Relaxed structures from a DFT study of self-trapped holes (a peroxide at charge +2) in amorphous In-Ga-Zn oxide (In:Ga:Zn = 3:1:1)

They can include metastable forms and reference structures, such as a clean host or a free molecule. Learned potentials proposed many of the starting structures, and made any amorphous part.

A periodic cell (Ga14In42O98Zn14, charge +2), relaxed in r2SCAN:
168
Lattice="12.9744 0 0 0 12.9744 0 0 0 12.9744" pbc="T T T"
Ga 11.969 4.24 0.048
O 9.036 6.673 0.02
O 2.973 7.794 0.156
O 1.577 0.766 0.261
In 1.022 6.877 0.487
O 4.625 0.372 0.601
In 3.32 1.932 0.556
O 10.093 4.223 0.552
O 8.009 1.544 0.7
O 11.882 2.41 0.712
O 5.107 3.224 0.688
In 10.444 11.721 0.81
O 0.324 4.967 1.095
O 12.357 10.668 1.124
O 5.816 7.451 1.23
In 0.982 12.066 1.242
In 9.906 2.208 1.35
Zn 5.026 5.191 1.323
O 11.761 7.339 1.498
In 6.238 9.616 1.452
O 2.431 10.672 1.46
Zn 9.002 5.414 1.642
O 6.986 5.051 1.74
In 6.911 2.941 1.813
Zn 3.713 7.576 1.99
O 9.495 10.451 2.179
O 10.25 0.272 2.274
O 3.487 5.666 2.336
O 6.751 11.564 2.304
O 1.344 7.75 2.4
In 5.298 12.938 2.447
O 2.77 2.274 2.493
In 12.672 9.062 2.529
Zn 12.218 5.714 2.599
O 4.374 9.265 2.723
O 8.787 3.101 2.895
Zn 6.921 6.843 2.881
O 8.955 6.724 3.037
O 0.439 12.811 3.143
O 5.837 1.8 3.218
In 2.418 4.128 3.231
Ga 3.055 10.484 3.241
O 7.097 8.889 3.257
In 8.588 12.031 3.269
O 3.563 12.321 3.438
In 9.21 8.881 3.613
Zn 11.597 0.439 3.686
O 11.083 4.738 3.805
In 2.068 0.905 3.935
O 0.764 5.196 3.933
O 1.255 10.079 3.874
Zn 1.584 6.903 4.123
O 11.348 8.684 4.07
Zn 5.331 8.729 4.4
O 8.427 0.544 4.724
O 6.03 6.756 4.669
Ga 5.113 2.445 4.753
O 1.314 2.725 4.769
O 4.022 3.957 4.789
In 9.749 5.952 4.83
O 11.261 1.954 4.918
In 9.149 2.519 4.854
O 3.295 7.447 4.889
O 8.957 10.654 4.886
Ga 0.337 11.355 4.919
O 11.577 11.912 4.94
In 12.469 3.79 5.028
O 3.76 10.283 5.18
O 3.754 1.339 5.346
Zn 4.195 12.361 5.417
O 9.044 7.821 5.539
In 4.363 5.84 5.615
O 1.584 12.513 5.627
O 8.619 4.432 5.756
O 6.56 2.564 5.892
In 2.173 9.021 5.863
Zn 7.374 10.6 5.896
O 0.756 7.379 5.961
In 11.771 8.252 6.038
O 6.022 12.008 5.981
O 6.213 9.093 6.277
In 2.544 2.831 6.448
In 7.244 7.276 6.371
O 0.353 10.05 6.355
In 10.252 11.329 6.443
O 11.148 6.268 6.454
In 7.417 0.584 6.591
Ga 7.126 4.093 6.768
In 11.502 1.44 7.05
O 2.677 4.987 7.003
O 9.303 1.827 7.074
O 12.448 3.356 7.068
O 5.902 5.508 7.104
In 4.809 10.328 7.213
Zn 0.949 6.018 7.287
O 8.377 11.712 7.374
Ga 1.976 12.654 7.414
O 10.886 9.557 7.475
O 3.779 12.209 7.506
O 3.281 9.004 7.628
O 1.564 1.44 7.677
O 11.525 12.439 7.803
O 4.157 2.864 7.937
O 8.127 6.686 8.179
In 10.188 6.219 8.285
In 12.784 10.306 8.364
O 6.505 1 8.481
O 7.374 3.675 8.569
Ga 3.367 4.792 8.772
O 12.834 5.725 8.798
O 1.404 11.577 8.812
O 3.991 1.933 9.105
In 9.244 2.497 9.119
O 5.793 10.74 9.072
O 11.389 1.862 9.214
In 12.345 3.754 9.18
Ga 2.587 8.383 9.161
O 0.764 8.545 9.167
In 4.912 12.81 9.199
Ga 5.906 2.694 9.253
O 3.172 6.586 9.313
Zn 10.091 9.284 9.331
O 10.264 4.458 9.399
In 6.624 5.82 9.368
In 7.796 11.764 9.38
Zn 2.025 1.912 9.511
O 1.855 3.857 9.475
O 10.793 7.58 9.704
O 4.948 4.464 9.775
O 9.088 0.346 9.912
O 11.54 10.681 10.03
In 11.134 12.81 9.969
O 8.475 9.939 10.118
In 12.733 7.044 10.397
O 0.827 0.764 10.452
Ga 1.801 12.172 10.546
O 5.832 7.457 10.607
O 3.5 9.009 10.659
O 3.579 12.515 10.737
In 5.763 9.518 10.82
O 6.485 12.546 10.917
O 6.086 2.407 11.07
O 7.553 5.368 11.145
O 9.107 2.704 11.19
Ga 1.678 4.215 11.311
O 12.92 3.493 11.425
In 3.756 6.869 11.356
In 9.473 4.785 11.494
O 1.636 6.005 11.559
In 7.826 1.06 11.679
Ga 5.014 3.741 11.793
O 3.104 3.217 11.883
O 11.445 5.855 11.903
In 12.315 10.168 11.924
O 1.303 10.996 11.863
Ga 8.775 10.007 11.976
O 0.02 8.213 12.125
Zn 4.999 12.247 12.14
O 11.69 12.591 12.095
In 12.873 1.399 12.213
O 4.965 5.521 12.343
O 10.413 9.204 12.385
O 8.904 11.773 12.422
In 6.952 6.864 12.502
O 7.256 9.114 12.496
In 2.907 9.81 12.602
O 4.948 10.348 12.65
Ga 10.736 7.409 12.908

A periodic cell (Ga14In42O98Zn14, charge +2), relaxed in HSE06:
168
Lattice="12.9744 0 0 0 12.9744 0 0 0 12.9744" pbc="T T T"
Ga 11.944 4.244 0.026
O 9.007 6.681 0.034
O 2.962 7.806 0.167
O 1.551 0.768 0.299
O 10.072 4.222 0.53
In 1.007 6.887 0.478
O 4.601 0.361 0.612
O 8.015 1.583 0.649
In 3.308 1.922 0.572
O 11.855 2.416 0.68
O 5.118 3.2 0.67
In 10.441 11.712 0.823
O 0.282 4.991 1.065
O 12.355 10.665 1.122
O 5.84 7.447 1.208
In 9.903 2.198 1.334
Zn 5.044 5.166 1.296
In 0.977 12.061 1.264
In 6.246 9.616 1.44
O 11.726 7.349 1.495
O 2.435 10.686 1.463
Zn 8.976 5.415 1.635
In 6.918 2.924 1.812
O 6.975 5.018 1.792
Zn 3.763 7.553 1.966
O 9.531 10.455 2.226
O 10.249 0.267 2.271
O 3.521 5.648 2.343
O 6.76 11.568 2.302
O 1.275 7.727 2.401
In 5.295 12.92 2.44
O 2.768 2.272 2.503
In 12.635 9.053 2.531
Zn 12.229 5.711 2.598
O 4.378 9.259 2.711
O 8.798 3.054 2.888
Zn 6.935 6.847 2.881
O 8.965 6.716 3.05
O 5.842 1.781 3.2
O 7.109 8.901 3.231
Ga 3.055 10.47 3.241
O 0.458 12.816 3.154
In 2.462 4.121 3.25
In 8.589 12.015 3.288
O 3.582 12.305 3.451
In 9.207 8.878 3.635
Zn 11.6 0.411 3.694
O 11.12 4.759 3.849
In 2.083 0.9 3.948
O 0.798 5.154 3.925
O 1.258 10.068 3.872
Zn 1.562 6.89 4.12
O 11.345 8.674 4.09
Zn 5.355 8.772 4.395
O 8.436 0.534 4.737
Ga 5.138 2.428 4.74
O 6.007 6.803 4.654
In 9.163 2.503 4.843
O 1.352 2.711 4.803
O 4.053 3.947 4.791
In 9.762 5.955 4.841
O 11.266 1.942 4.923
O 3.261 7.406 4.913
O 8.961 10.655 4.911
Ga 0.365 11.34 4.931
In 12.499 3.75 5.016
O 11.606 11.893 4.957
O 3.778 10.245 5.178
O 3.779 1.333 5.337
Zn 4.205 12.342 5.425
O 9.005 7.803 5.53
In 4.38 5.834 5.585
O 1.62 12.494 5.626
O 8.63 4.416 5.722
O 6.568 2.556 5.886
In 2.193 8.998 5.875
O 0.75 7.371 5.971
Zn 7.395 10.611 5.955
O 6.032 12.008 6
In 11.792 8.264 6.051
O 6.221 9.108 6.302
In 7.217 7.283 6.359
O 0.392 10.041 6.368
In 10.262 11.348 6.447
In 2.611 2.814 6.462
O 11.111 6.32 6.489
In 7.42 0.583 6.599
Ga 7.143 4.094 6.739
O 2.704 4.948 7.022
O 5.915 5.504 7.046
In 11.479 1.463 7.063
O 9.298 1.841 7.076
O 12.409 3.371 7.065
In 4.814 10.324 7.233
Zn 0.954 6.002 7.285
O 8.395 11.734 7.4
Ga 1.996 12.66 7.413
O 10.917 9.589 7.46
O 3.789 12.191 7.514
O 1.578 1.445 7.649
O 3.278 9.021 7.647
O 11.5 12.475 7.809
O 4.223 2.709 7.978
O 8.077 6.698 8.17
In 10.119 6.247 8.282
In 12.803 10.319 8.364
O 6.504 0.991 8.482
O 7.368 3.687 8.539
Ga 3.33 4.845 8.797
O 12.896 5.713 8.835
O 1.394 11.606 8.811
O 3.949 1.843 9.132
In 9.238 2.519 9.099
O 5.8 10.74 9.095
O 11.378 1.882 9.224
Ga 5.885 2.71 9.184
In 12.306 3.778 9.172
Ga 2.576 8.41 9.18
O 0.758 8.567 9.178
In 4.913 12.806 9.211
O 3.144 6.619 9.335
Zn 10.123 9.316 9.319
O 10.25 4.487 9.375
In 6.596 5.826 9.359
In 7.799 11.785 9.402
Zn 1.99 1.918 9.489
O 1.878 3.857 9.495
O 4.927 4.488 9.714
O 10.796 7.592 9.66
O 9.081 0.368 9.93
O 11.568 10.702 10.03
In 11.113 12.821 9.977
O 8.51 9.972 10.102
In 12.707 7.061 10.383
O 0.853 0.766 10.481
O 5.802 7.466 10.604
Ga 1.804 12.164 10.554
O 3.489 9.013 10.683
O 3.59 12.43 10.738
In 5.723 9.517 10.823
O 6.49 12.582 10.926
O 6.064 2.451 11.008
O 9.061 2.754 11.142
O 7.574 5.437 11.108
Ga 1.666 4.21 11.321
O 12.909 3.496 11.417
In 3.736 6.872 11.376
In 9.457 4.8 11.483
In 7.778 1.145 11.634
O 1.658 5.992 11.589
Ga 4.98 3.725 11.788
O 3.086 3.213 11.915
O 11.407 5.865 11.883
In 12.316 10.16 11.924
O 1.298 10.984 11.864
Ga 8.787 9.993 11.957
O 0.031 8.208 12.104
Zn 5.004 12.246 12.147
O 11.679 12.61 12.085
In 12.874 1.393 12.218
O 4.96 5.507 12.314
O 10.421 9.18 12.357
O 8.927 11.73 12.444
In 6.951 6.899 12.466
O 7.248 9.123 12.466
In 2.906 9.82 12.617
O 4.948 10.342 12.66
Ga 10.709 7.398 12.914

A periodic cell (Ga14In42O98Zn14, charge +1, net moment 1 μB), relaxed in r2SCAN:
168
Lattice="12.9744 0 0 0 12.9744 0 0 0 12.9744" pbc="T T T"
Ga 11.969 4.238 0.006
O 2.937 7.833 0.114
O 1.571 0.781 0.31
In 3.313 1.976 0.55
In 1.029 6.883 0.482
O 4.614 0.404 0.587
O 11.872 2.405 0.629
O 5.146 3.226 0.614
O 10.081 4.218 0.553
O 8.046 1.51 0.717
In 10.464 11.721 0.811
O 0.302 4.981 1.068
O 12.36 10.689 1.139
O 5.836 7.473 1.243
Zn 5.025 5.171 1.329
In 0.993 12.078 1.29
In 9.93 2.218 1.375
O 2.455 10.688 1.43
O 11.714 7.336 1.534
In 6.249 9.622 1.464
Zn 9.017 5.473 1.595
O 6.997 5.062 1.711
In 6.938 2.949 1.755
Zn 3.743 7.597 1.916
O 9.462 10.462 2.147
O 10.271 0.272 2.27
O 3.457 5.689 2.271
O 6.734 11.591 2.28
O 1.325 7.763 2.395
In 5.269 12.955 2.444
O 2.777 2.305 2.5
In 12.658 9.064 2.53
Zn 12.21 5.701 2.595
O 4.369 9.265 2.731
O 8.781 3.097 2.899
Zn 6.909 6.837 2.892
O 8.945 6.719 3.038
O 5.848 1.823 3.158
Ga 3.05 10.491 3.226
In 8.573 12.042 3.245
O 0.444 12.857 3.179
In 2.444 4.16 3.254
O 7.096 8.903 3.273
O 3.531 12.341 3.425
In 9.206 8.875 3.589
Zn 11.584 0.455 3.708
O 11.1 4.724 3.827
O 0.761 5.199 3.919
O 1.239 10.125 3.852
In 2.077 0.957 3.97
Zn 1.591 6.907 4.113
O 11.327 8.722 4.067
Zn 5.298 8.685 4.4
O 8.424 0.531 4.715
Ga 5.157 2.486 4.7
O 4.094 4.011 4.71
O 6.025 6.749 4.667
In 9.741 5.93 4.828
O 8.957 10.647 4.847
O 11.218 1.968 4.919
In 9.078 2.534 4.87
O 1.389 2.77 4.855
O 3.297 7.473 4.879
Ga 0.349 11.398 4.93
O 11.575 11.916 4.938
In 12.496 3.77 5.056
O 3.721 10.315 5.173
O 3.829 1.355 5.316
Zn 4.172 12.368 5.418
O 9.052 7.815 5.534
In 4.348 5.861 5.657
O 1.566 12.582 5.67
O 6.634 2.577 5.801
O 8.595 4.456 5.792
In 2.154 9.036 5.848
Zn 7.354 10.56 5.822
O 0.725 7.409 5.935
O 6.006 11.965 5.9
In 11.735 8.238 6.021
O 6.193 9.074 6.267
O 0.352 10.079 6.348
O 11.15 6.246 6.446
In 7.261 7.273 6.396
In 10.238 11.299 6.414
In 2.736 2.878 6.492
In 7.363 0.546 6.556
Ga 7.063 4.101 6.774
O 2.605 5.104 6.915
In 11.381 1.426 7.052
O 9.235 1.82 7.083
O 12.388 3.285 7.086
O 5.944 5.611 7.112
In 4.807 10.338 7.197
Zn 0.912 6.031 7.27
O 8.355 11.675 7.316
O 10.884 9.541 7.463
O 3.795 12.202 7.544
Ga 2.004 12.701 7.452
O 3.256 9.038 7.614
O 4.379 3.344 7.718
O 1.848 1.502 7.787
O 11.464 12.429 7.787
O 8.164 6.674 8.218
In 10.214 6.167 8.294
O 6.432 0.904 8.414
In 12.788 10.287 8.354
O 7.256 3.627 8.559
Ga 3.446 4.786 8.667
O 12.78 5.68 8.769
O 1.338 11.628 8.809
Ga 5.619 2.641 9.03
In 9.123 2.486 9.124
Ga 2.603 8.356 9.136
O 5.811 10.69 9.059
O 11.333 1.818 9.249
In 12.355 3.679 9.178
O 0.773 8.533 9.191
O 3.198 6.578 9.268
Zn 10.079 9.258 9.314
In 7.736 11.759 9.298
In 4.865 12.725 9.336
O 1.926 3.871 9.437
O 10.234 4.4 9.407
In 6.644 5.769 9.385
Zn 2.382 1.96 9.605
O 10.798 7.565 9.699
O 9.039 0.315 9.884
O 4.242 1.654 9.926
O 4.917 4.536 9.901
In 11.072 12.769 9.942
O 11.526 10.656 10.005
O 8.502 9.989 10.102
In 12.735 7.003 10.376
O 1.054 0.836 10.494
O 5.878 7.453 10.607
O 3.522 8.959 10.642
Ga 1.802 12.141 10.555
In 5.758 9.51 10.829
O 3.589 11.933 10.819
O 6.197 2.465 10.993
O 6.486 12.475 10.963
O 8.977 2.679 11.194
Ga 1.678 4.264 11.239
O 7.532 5.317 11.191
In 3.772 6.858 11.319
O 12.938 3.495 11.375
In 9.466 4.766 11.493
O 1.589 6.06 11.505
In 7.921 0.878 11.734
Ga 4.999 3.811 11.737
O 11.429 5.802 11.868
In 12.282 10.166 11.914
O 1.23 10.96 11.856
O 3.077 3.354 11.972
Ga 8.761 10.059 11.956
O 11.687 12.603 12.043
In 12.917 1.39 12.157
O 12.791 8.141 12.166
Zn 5.003 12.195 12.208
O 4.973 5.58 12.387
O 10.385 9.282 12.42
O 8.906 11.835 12.428
In 6.963 6.875 12.503
O 7.279 9.132 12.49
In 2.927 9.871 12.531
O 4.981 10.29 12.708
O 9.076 6.71 12.948
Ga 10.803 7.444 12.866

A periodic cell (Ga14In42O98Zn14, charge +1, net moment 1 μB), relaxed in HSE06:
168
Lattice="12.9744 0 0 0 12.9744 0 0 0 12.9744" pbc="T T T"
O 9.046 6.747 0
O 2.92 7.835 0.124
O 1.532 0.792 0.342
O 10.058 4.225 0.543
In 1.007 6.896 0.471
O 4.56 0.38 0.598
In 3.292 1.969 0.558
O 11.841 2.414 0.585
O 5.141 3.206 0.602
O 8.057 1.537 0.691
In 10.47 11.711 0.829
O 0.258 5.011 1.041
O 12.364 10.695 1.138
O 5.863 7.481 1.221
Zn 5.037 5.149 1.312
In 0.993 12.083 1.316
In 9.93 2.219 1.371
O 2.45 10.701 1.433
O 11.671 7.358 1.53
In 6.249 9.629 1.455
Zn 8.986 5.49 1.585
In 6.937 2.934 1.752
O 6.982 5.033 1.757
Zn 3.782 7.575 1.897
O 9.484 10.467 2.178
O 10.276 0.27 2.264
O 3.481 5.676 2.277
O 6.737 11.603 2.274
O 1.249 7.74 2.393
In 5.261 12.948 2.433
O 2.768 2.304 2.504
In 12.619 9.062 2.532
Zn 12.209 5.712 2.591
O 4.366 9.261 2.715
O 8.784 3.061 2.896
Zn 6.911 6.845 2.9
O 5.84 1.812 3.144
O 8.941 6.716 3.057
Ga 3.049 10.481 3.225
O 0.464 12.864 3.192
In 2.476 4.154 3.262
O 7.097 8.92 3.254
In 8.57 12.029 3.256
O 3.551 12.326 3.439
In 9.194 8.872 3.61
Zn 11.586 0.432 3.717
O 1.241 10.117 3.847
O 11.123 4.758 3.868
O 0.784 5.159 3.904
In 2.092 0.954 3.98
Zn 1.561 6.894 4.11
O 11.316 8.713 4.084
Zn 5.306 8.724 4.402
O 8.425 0.525 4.717
Ga 5.164 2.475 4.693
O 4.111 4.006 4.704
O 5.993 6.789 4.664
In 9.73 5.931 4.845
O 11.213 1.963 4.917
In 9.078 2.523 4.861
O 1.403 2.753 4.873
O 3.261 7.442 4.886
O 8.961 10.649 4.862
Ga 0.377 11.386 4.941
O 11.602 11.891 4.942
In 12.51 3.743 5.039
O 3.742 10.276 5.172
O 3.837 1.353 5.313
Zn 4.179 12.354 5.426
O 9.002 7.801 5.531
In 4.346 5.855 5.638
O 1.599 12.566 5.669
O 6.63 2.564 5.799
O 8.587 4.437 5.769
O 0.713 7.401 5.946
In 2.173 9.011 5.855
Zn 7.373 10.567 5.869
O 6.012 11.964 5.923
In 11.745 8.234 6.027
O 6.202 9.086 6.297
In 7.226 7.272 6.395
O 0.4 10.073 6.358
In 10.256 11.308 6.413
In 2.748 2.868 6.498
O 11.097 6.288 6.481
In 7.368 0.543 6.554
Ga 7.065 4.09 6.766
O 2.622 5.096 6.919
In 11.361 1.451 7.052
O 9.227 1.831 7.085
O 12.371 3.296 7.073
O 5.94 5.595 7.075
In 4.81 10.333 7.216
Zn 0.93 6.024 7.283
O 8.375 11.69 7.326
O 10.923 9.563 7.445
Ga 2.016 12.701 7.453
O 3.261 9.037 7.626
O 3.802 12.185 7.554
O 4.381 3.34 7.716
O 1.872 1.497 7.785
O 11.448 12.466 7.769
O 8.116 6.668 8.216
In 10.154 6.185 8.305
O 6.439 0.899 8.406
In 12.832 10.259 8.355
O 7.249 3.622 8.551
Ga 3.452 4.782 8.668
O 12.819 5.664 8.797
O 1.33 11.645 8.809
Ga 5.614 2.636 9.01
In 9.12 2.482 9.117
Ga 2.616 8.344 9.146
O 5.816 10.692 9.079
O 11.331 1.829 9.241
In 12.319 3.693 9.165
O 0.789 8.515 9.192
O 3.215 6.575 9.284
Zn 10.12 9.289 9.305
In 7.737 11.767 9.297
In 4.873 12.738 9.331
O 1.958 3.869 9.446
O 10.216 4.411 9.388
In 6.629 5.763 9.394
Zn 2.405 1.958 9.607
O 10.806 7.575 9.662
O 9.059 0.298 9.883
O 4.274 1.655 9.939
O 4.924 4.534 9.896
In 11.088 12.769 9.916
O 11.575 10.665 9.989
O 8.55 10.03 10.091
In 12.717 7.003 10.371
O 1.088 0.837 10.521
O 5.87 7.465 10.617
Ga 1.812 12.135 10.554
O 3.516 8.95 10.661
In 5.721 9.515 10.835
O 3.601 11.939 10.797
O 6.198 2.488 10.998
O 6.509 12.501 10.966
O 8.976 2.671 11.166
Ga 1.662 4.268 11.229
O 7.557 5.362 11.18
In 3.757 6.857 11.335
O 12.926 3.502 11.357
In 9.452 4.735 11.485
O 1.586 6.059 11.514
In 7.983 0.852 11.734
Ga 4.952 3.808 11.736
O 1.244 10.939 11.842
O 11.382 5.811 11.853
Ga 8.767 10.078 11.94
In 12.29 10.171 11.91
O 3.051 3.352 11.99
O 11.688 12.605 12.015
In 12.911 1.386 12.149
O 12.78 8.14 12.151
Zn 5.007 12.215 12.192
O 4.964 5.576 12.374
O 10.388 9.297 12.404
In 6.971 6.915 12.475
O 7.27 9.171 12.464
O 8.922 11.84 12.455
In 2.924 9.868 12.553
O 4.97 10.3 12.707
Ga 10.774 7.453 12.867
Ga 11.945 4.248 12.957
